Relaxed crystal structures

Cu2B2O5 (P-1), relaxed in r2SCAN:
{"group": "P-1", "cell": {"a": 2.946, "b": 6.864, "c": 9.263, "alpha": 108.97, "beta": 90.01, "gamma": 89.85}, "sites": [["Cu", "2i", 0.7487, 0.2076, 0.3628], ["Cu", "2i", 0.237, 0.3605, 0.0952], ["B", "2i", 0.6727, 0.659, 0.3478], ["B", "2i", 0.3284, 0.8741, 0.1863], ["O", "2i", 0.2576, 0.7237, 0.0497], ["O", "2i", 0.2491, 0.0797, 0.214], ["O", "2i", 0.7294, 0.4668, 0.2412], ["O", "2i", 0.5133, 0.8254, 0.3087], ["O", "2i", 0.7516, 0.6894, 0.4978]]}

NiMn(BO3)2 (R-3), relaxed in r2SCAN:
{"group": "R-3", "cell": {"a": 4.552, "c": 14.151}, "sites": [["Ni", "3a", 0, 0, 0], ["Mn", "3b", 0, 0, 0.5], ["B", "6c", 0, 0, 0.2443], ["O", "18f", 0.2929, -0.0176, 0.2457]]}

MoB2O6 (Pmn21), relaxed in r2SCAN:
{"group": "Pmn2_1", "cell": {"a": 13.194, "b": 3.835, "c": 4.27}, "sites": [["Mo", "2a", 0, 0.3831, 0.5486], ["O", "2a", 0, 0.3608, 0.9454], ["O", "2a", 0, 0.8338, 0.4745], ["O", "4b", 0.1381, 0.3104, 0.4596], ["B", "4b", 0.2121, 0.0999, 0.3407], ["O", "4b", 0.2152, 0.0506, 0.0244]]}
